Relaxed structures: Rb2ZrBr6

In Rb2ZrBr6, one Rb atom in 8 was replaced by K, Cs or Ba. All runs used one cell of 36 atoms, in which the atoms and the lattice relaxed.

Rb2ZrBr6 (I4/m), relaxed in r2SCAN:
{"group": "I4/m", "cell": {"a": 7.567, "c": 10.947}, "sites": [["Br", "4e", 0, 0, 0.2412], ["Br", "8h", 0.2159, 0.7272, 0], ["Rb", "4d", 0, 0.5, 0.25], ["Zr", "2a", 0, 0, 0]]}

Rb2ZrBr6 (I4/m), relaxed in r2SCAN+D3(BJ):
{"group": "I4/m", "cell": {"a": 7.466, "c": 10.807}, "sites": [["Br", "4e", 0, 0, 0.2438], ["Br", "8h", 0.2203, 0.7258, 0], ["Rb", "4d", 0, 0.5, 0.25], ["Zr", "2a", 0, 0, 0]]}

K substituting for Rb in Rb2ZrBr6 (I4/m), 1 in 8, relaxed in r2SCAN:
{"group": "I-4", "cell": {"a": 10.659, "c": 22.019}, "sites": [["Br", "8g", 0.0046, 0.7154, 0.626], ["Br", "8g", 0.0048, 0.212, 0.3772], ["Br", "8g", 0.0064, 0.2164, 0.875], ["Br", "8g", 0.0067, 0.7144, 0.1241], ["Br", "8g", 0.2465, 0.2509, 0.2554], ["Br", "8g", 0.2474, 0.7501, 0.5046], ["K", "2b", 0, 0, 0.5], ["Rb", "2a", 0, 0, 0], ["Rb", "2c", 0, 0.5, 0.25], ["Rb", "2d", 0, 0.5, 0.75], ["Rb", "4e", 0, 0, 0.2503], ["Rb", "4f", 0, 0.5, 0.501], ["Zr", "8g", 0.2488, 0.7511, 0.6245]]}

K substituting for Rb in Rb2ZrBr6 (I4/m), 1 in 8, relaxed in PBEsol:
{"group": "I-4", "cell": {"a": 10.513, "c": 21.696}, "sites": [["Br", "8g", 0.0028, 0.7152, 0.6259], ["Br", "8g", 0.0032, 0.2118, 0.3773], ["Br", "8g", 0.0046, 0.2162, 0.8749], ["Br", "8g", 0.0049, 0.7143, 0.1242], ["Br", "8g", 0.2466, 0.2507, 0.2545], ["Br", "8g", 0.2478, 0.7498, 0.5036], ["K", "2b", 0, 0, 0.5], ["Rb", "2a", 0, 0, 0], ["Rb", "2c", 0, 0.5, 0.25], ["Rb", "2d", 0, 0.5, 0.75], ["Rb", "4e", 0, 0, 0.2504], ["Rb", "4f", 0, 0.5, 0.5009], ["Zr", "8g", 0.2488, 0.751, 0.6245]]}

K substituting for Rb in Rb2ZrBr6 (I4/m), 1 in 8, relaxed in r2SCAN+D3(BJ):
{"group": "I-4", "cell": {"a": 10.519, "c": 21.707}, "sites": [["Br", "8g", 0.0016, 0.7177, 0.6259], ["Br", "8g", 0.0019, 0.2144, 0.377], ["Br", "8g", 0.0033, 0.2188, 0.8751], ["Br", "8g", 0.0036, 0.717, 0.1242], ["Br", "8g", 0.2472, 0.2509, 0.2539], ["Br", "8g", 0.2475, 0.7505, 0.5032], ["K", "2b", 0, 0, 0.5], ["Rb", "2a", 0, 0, 0], ["Rb", "2c", 0, 0.5, 0.25], ["Rb", "2d", 0, 0.5, 0.75], ["Rb", "4e", 0, 0, 0.2501], ["Rb", "4f", 0, 0.5, 0.5009], ["Zr", "8g", 0.2488, 0.751, 0.6246]]}

Cs substituting for Rb in Rb2ZrBr6 (I4/m), 1 in 8, relaxed in r2SCAN:
{"group": "I-4", "cell": {"a": 10.757, "c": 21.788}, "sites": [["Br", "8g", 0.0044, 0.7301, 0.1267], ["Br", "8g", 0.0044, 0.227, 0.8747], ["Br", "8g", 0.0077, 0.2326, 0.3727], ["Br", "8g", 0.0078, 0.7277, 0.6239], ["Br", "8g", 0.2454, 0.7515, 0.0046], ["Br", "8g", 0.2457, 0.2513, 0.7533], ["Cs", "2b", 0, 0, 0.5], ["Rb", "2a", 0, 0, 0], ["Rb", "2c", 0, 0.5, 0.25], ["Rb", "2d", 0, 0.5, 0.75], ["Rb", "4e", 0, 0, 0.25], ["Rb", "4f", 0, 0.5, 0.0017], ["Zr", "8g", 0.2479, 0.2481, 0.8742]]}

Cs substituting for Rb in Rb2ZrBr6 (I4/m), 1 in 8, relaxed in PBEsol:
{"group": "I-4", "cell": {"a": 10.566, "c": 21.644}, "sites": [["Br", "8g", 0.0024, 0.7218, 0.1263], ["Br", "8g", 0.0027, 0.219, 0.8747], ["Br", "8g", 0.0055, 0.2246, 0.3726], ["Br", "8g", 0.0058, 0.7203, 0.6238], ["Br", "8g", 0.2458, 0.751, 0.0045], ["Br", "8g", 0.2459, 0.251, 0.7533], ["Cs", "2b", 0, 0, 0.5], ["Rb", "2a", 0, 0, 0], ["Rb", "2c", 0, 0.5, 0.25], ["Rb", "2d", 0, 0.5, 0.75], ["Rb", "4e", 0, 0, 0.25], ["Rb", "4f", 0, 0.5, 0.0013], ["Zr", "8g", 0.2481, 0.7517, 0.1257]]}

Cs substituting for Rb in Rb2ZrBr6 (I4/m), 1 in 8, relaxed in r2SCAN+D3(BJ):
{"group": "I-4", "cell": {"a": 10.639, "c": 21.402}, "sites": [["Br", "8g", 0.002, 0.2351, 0.8745], ["Br", "8g", 0.002, 0.7374, 0.1261], ["Br", "8g", 0.0048, 0.7352, 0.6247], ["Br", "8g", 0.0048, 0.2396, 0.3733], ["Br", "8g", 0.2465, 0.7521, 0.0027], ["Br", "8g", 0.2471, 0.2504, 0.7516], ["Cs", "2b", 0, 0, 0.5], ["Rb", "2a", 0, 0, 0], ["Rb", "2c", 0, 0.5, 0.25], ["Rb", "2d", 0, 0.5, 0.75], ["Rb", "4e", 0, 0, 0.2504], ["Rb", "4f", 0, 0.5, 0.0008], ["Zr", "8g", 0.2482, 0.2483, 0.8743]]}

Ba substituting for Rb in Rb2ZrBr6 (I4/m), 1 in 8, spin-polarized, relaxed in r2SCAN:
{"group": "I-4", "cell": {"a": 10.623, "c": 22.069}, "sites": [["Ba", "2b", 0, 0, 0.5], ["Br", "8g", 0.0002, 0.1982, 0.3763], ["Br", "8g", 0.0003, 0.7133, 0.628], ["Br", "8g", 0.0082, 0.2172, 0.8798], ["Br", "8g", 0.0102, 0.7069, 0.1198], ["Br", "8g", 0.2305, 0.7653, 0.5035], ["Br", "8g", 0.2444, 0.2533, 0.2555], ["Rb", "2a", 0, 0, 0], ["Rb", "2c", 0, 0.5, 0.25], ["Rb", "2d", 0, 0.5, 0.75], ["Rb", "4e", 0, 0, 0.2449], ["Rb", "4f", 0, 0.5, 0.5055], ["Zr", "8g", 0.2451, 0.7536, 0.6249]]}

Ba substituting for Rb in Rb2ZrBr6 (I4/m), 1 in 8, spin-polarized, relaxed in PBEsol:
{"group": "I-4", "cell": {"a": 10.471, "c": 21.685}, "sites": [["Ba", "2b", 0, 0, 0.5], ["Br", "8g", 0.0017, 0.8021, 0.3765], ["Br", "8g", 0.0024, 0.2855, 0.6279], ["Br", "8g", 0.0066, 0.2184, 0.8801], ["Br", "8g", 0.0087, 0.7083, 0.1199], ["Br", "8g", 0.2295, 0.7663, 0.5024], ["Br", "8g", 0.2439, 0.2523, 0.2544], ["Rb", "2a", 0, 0, 0], ["Rb", "2c", 0, 0.5, 0.25], ["Rb", "2d", 0, 0.5, 0.75], ["Rb", "4e", 0, 0, 0.2447], ["Rb", "4f", 0, 0.5, 0.5054], ["Zr", "8g", 0.2444, 0.7538, 0.6248]]}

Ba substituting for Rb in Rb2ZrBr6 (I4/m), 1 in 8, spin-polarized, relaxed in r2SCAN+D3(BJ):
{"group": "I-4", "cell": {"a": 10.481, "c": 21.779}, "sites": [["Ba", "2b", 0, 0, 0.5], ["Br", "8g", 0.0014, 0.2846, 0.6271], ["Br", "8g", 0.0016, 0.7973, 0.3765], ["Br", "8g", 0.0037, 0.2181, 0.8788], ["Br", "8g", 0.0053, 0.7103, 0.121], ["Br", "8g", 0.2348, 0.7628, 0.5025], ["Br", "8g", 0.2455, 0.2527, 0.2538], ["Rb", "2a", 0, 0, 0], ["Rb", "2c", 0, 0.5, 0.25], ["Rb", "2d", 0, 0.5, 0.75], ["Rb", "4e", 0, 0, 0.2459], ["Rb", "4f", 0, 0.5, 0.5041], ["Zr", "8g", 0.247, 0.7519, 0.6252]]}
